Relaxed point defects in HfGe2O6 (C2/c)

Each is one defect in a periodic cell, named by the atoms that it adds and removes. Nearby atoms may have rearranged, and its site needn't be the most stable one. Unless it was free, the lattice is the bulk crystal's, which may come from another functional.

One interstitial Sc atom (Ge16Hf8O48Sc, charge +3), loosely relaxed in r2SCAN:
73
Lattice="-10.1874 0 0.0137 -1.8772 9.2965 5.3284 1.8772 9.2965 -5.3284" pbc="T T T"
O -4.782 9.455 -4.868
O -7.528 8.487 -4.479
Ge -1.739 8.632 -3.977
Ge -5.806 8.437 -3.866
Hf -8.773 10.327 -3.939
O -0.066 11.577 -3.788
O 0.012 8.51 -3.392
O -0.413 5.12 -2.774
O -2.738 9.354 -2.745
O -5.748 8.921 -2.185
O -3.167 5.249 -2.101
O -3.193 14.602 -2.071
O -8.377 9.893 -1.916
O -8.486 7.002 -1.795
Hf -4.622 13.008 -1.451
Ge -7.665 14.703 -1.466
Hf -4.532 3.634 -1.439
Ge -7.616 5.494 -1.387
Ge -1.553 5.541 -1.409
O -6.041 11.688 -1.391
O -2.971 11.906 -1.404
Ge -1.546 14.732 -1.434
O -5.958 2.312 -1.274
Hf 0.365 8.46 -1.192
Ge -6.691 10.078 -1.247
Ge -2.606 10.211 -1.233
O -1.126 7.195 -1.087
O -5.949 5.251 -0.842
O -6.008 14.53 -0.789
O -0.966 16.279 -0.733
O -0.946 9.974 -0.572
O -8.659 4.452 -0.45
O -8.736 13.761 -0.419
O -3.732 0.313 -0.084
O -3.747 9.533 -0.083
O -1.302 4.542 0.003
O -1.414 14.037 0.226
O -6.658 9.683 0.464
O -4.088 4.125 0.571
O -4.184 13.399 0.606
O -9.283 8.738 0.769
O -7.05 6.891 1.092
O -3.993 6.908 1.118
O -4.083 16.272 1.075
O -9.106 2.177 1.167
Ge -8.549 3.842 1.206
Ge -2.424 3.934 1.223
Hf -5.495 5.662 1.193
Ge -8.555 13.199 1.222
Hf -5.551 14.965 1.233
Ge -2.576 13.152 1.282
Ge -7.596 8.525 1.409
Ge -3.57 8.58 1.368
O -9.236 11.608 1.357
Sc -0.846 15.821 1.441
O -7.139 16.084 1.391
Hf -10.678 10.323 1.487
O -2.019 11.571 1.664
O -6.892 4.103 1.857
O -6.923 13.359 1.898
O -1.915 8.745 2.073
O -9.636 4.765 2.235
O -9.592 14.356 2.171
O -4.671 9.121 2.624
O -2.272 4.874 2.718
O -7.569 8.86 3.126
O -10.188 9.874 3.476
O -4.813 11.803 3.713
O -10.152 7.042 3.853
Hf -11.562 8.352 4.04
Ge -4.441 10.132 4.032
Ge -8.488 9.993 4.122
O -2.799 9.851 4.716

One interstitial Sc atom (Ge16Hf8O48Sc, charge +1), loosely relaxed in r2SCAN:
73
Lattice="-10.1874 0 0.0137 -1.8772 9.2965 5.3284 1.8772 9.2965 -5.3284" pbc="T T T"
O -4.644 9.125 -5.099
O -7.464 8.646 -4.626
Ge -5.802 8.303 -4.061
Ge -1.698 8.483 -3.99
Hf -8.783 10.296 -3.951
O -0.027 11.621 -3.76
O -0.023 8.727 -3.347
O -2.709 9.47 -2.933
O -0.659 4.61 -2.373
O -5.607 8.752 -2.39
O -0.549 13.985 -2.301
O -8.27 9.844 -1.951
O -3.372 14.586 -1.955
O -3.363 5.317 -1.916
O -5.828 11.388 -1.47
Ge -6.562 9.798 -1.365
O -2.919 11.878 -1.421
Hf -4.622 12.891 -1.435
Ge -1.74 14.895 -1.38
O -8.502 16.113 -1.366
Ge -7.721 5.525 -1.257
Ge -1.714 5.528 -1.28
Hf 0.413 8.376 -1.329
Ge -2.537 10.175 -1.346
Ge -7.731 14.539 -1.343
O -3.111 2.547 -1.179
Hf -4.712 3.694 -1.245
O -8.253 7.18 -1.164
O -1.12 7.167 -1.24
O -6.14 2.363 -1.034
O -6.049 14.367 -0.725
O -6.056 5.277 -0.627
O -0.905 9.938 -0.627
O -8.779 4.476 -0.321
O -3.671 9.384 -0.256
O -8.5 13.366 -0.249
O -6.436 9.059 0.228
O -1.503 4.893 0.336
O -1.638 14.229 0.286
O -9.303 8.771 0.739
O -4.312 13.231 0.667
O -4.199 4.173 0.801
Ge -7.443 11.909 0.797
Sc -10.057 13.293 0.987
O -9.068 2.107 1.16
O -7.256 15.914 1.241
Ge -8.606 3.784 1.272
O -4.236 7.056 1.345
Ge -7.648 8.427 1.343
Hf -5.671 14.824 1.35
O -4.173 16.135 1.26
Ge -2.527 3.95 1.409
Hf -5.637 5.684 1.355
Ge -3.654 8.696 1.353
Hf -10.665 10.178 1.437
O -1.625 11.852 1.388
Ge -2.72 13.235 1.366
O -9.191 11.527 1.486
O -7.29 6.747 1.588
O -6.949 4.026 1.921
O -1.969 8.812 2.021
O -6.839 13.179 2.056
O -9.728 4.574 2.373
O -4.577 9.782 2.375
O -9.616 14.411 2.405
O -7.452 9.341 2.832
O -10.198 9.746 3.422
Hf -1.486 8.294 4.038
O -3.158 7.254 4.131
Ge -8.524 10.013 4.059
Ge -4.484 10.176 4.087
O -2.809 9.929 4.686
O -5.553 9.161 5.047

One interstitial Sc atom (Ge16Hf8O48Sc, charge +2, atomic moments summing to 0.8 μB), loosely relaxed in r2SCAN:
73
Lattice="-10.1874 0 0.0137 -1.8772 9.2965 5.3284 1.8772 9.2965 -5.3284" pbc="T T T"
O -4.753 9.445 -4.875
O -7.496 8.539 -4.495
Ge -1.789 8.684 -3.992
Hf -8.745 10.34 -3.952
Ge -5.794 8.453 -3.864
O -0.011 11.601 -3.762
O -0.059 8.655 -3.414
O -0.456 5.101 -2.781
O -2.81 9.35 -2.736
O -5.76 8.944 -2.183
O -3.161 5.232 -2.099
O -3.164 14.574 -2.056
O -8.783 7.034 -1.927
O -8.385 9.916 -1.921
Hf -4.64 13.023 -1.459
Ge -7.665 14.677 -1.472
Hf -4.508 3.598 -1.435
Ge -1.56 5.568 -1.4
O -6.048 11.694 -1.375
O -3.009 11.899 -1.409
Ge -1.527 14.701 -1.406
Ge -7.479 5.73 -1.335
Hf 0.278 8.505 -1.248
Ge -6.713 10.091 -1.239
Ge -2.665 10.207 -1.219
O -1.246 7.251 -1.093
O -5.809 5.075 -0.753
O -6.005 14.545 -0.782
O -0.973 16.256 -0.709
O -8.547 4.521 -0.51
O -1.009 10.017 -0.549
O -8.692 13.683 -0.435
O -3.773 0.36 -0.108
O -1.251 4.58 0.011
O -3.789 9.544 -0.041
O -1.418 13.952 0.229
O -6.683 9.677 0.468
O -4.008 4.054 0.61
O -4.199 13.392 0.606
O -9.294 8.733 0.726
O -9.097 2.222 1.132
Ge -8.525 3.891 1.127
O -6.977 6.874 1.103
O -3.937 6.868 1.086
O -4.089 16.301 1.077
Ge -2.352 3.955 1.246
Hf -5.436 5.598 1.186
Hf -5.547 14.963 1.247
Ge -2.604 13.111 1.296
Ge -8.582 13.243 1.26
Ge -7.613 8.483 1.378
Ge -3.563 8.54 1.375
O -9.286 11.652 1.395
O -7.111 16.107 1.407
Hf -10.683 10.321 1.499
Sc -0.912 15.759 1.499
O -2.056 11.533 1.704
O -6.884 4.099 1.861
O -6.927 13.366 1.909
O -1.911 8.726 2.079
O -9.595 4.798 2.207
O -9.565 14.449 2.166
O -2.222 4.906 2.74
O -4.663 9.037 2.656
O -7.597 8.785 3.103
O -10.182 9.839 3.476
O -4.743 11.79 3.661
O -10.168 7.012 3.881
Ge -4.437 10.121 4.017
O -7.778 11.534 4.012
Hf -11.577 8.323 4.056
Ge -8.475 9.948 4.101
O -2.802 9.836 4.714
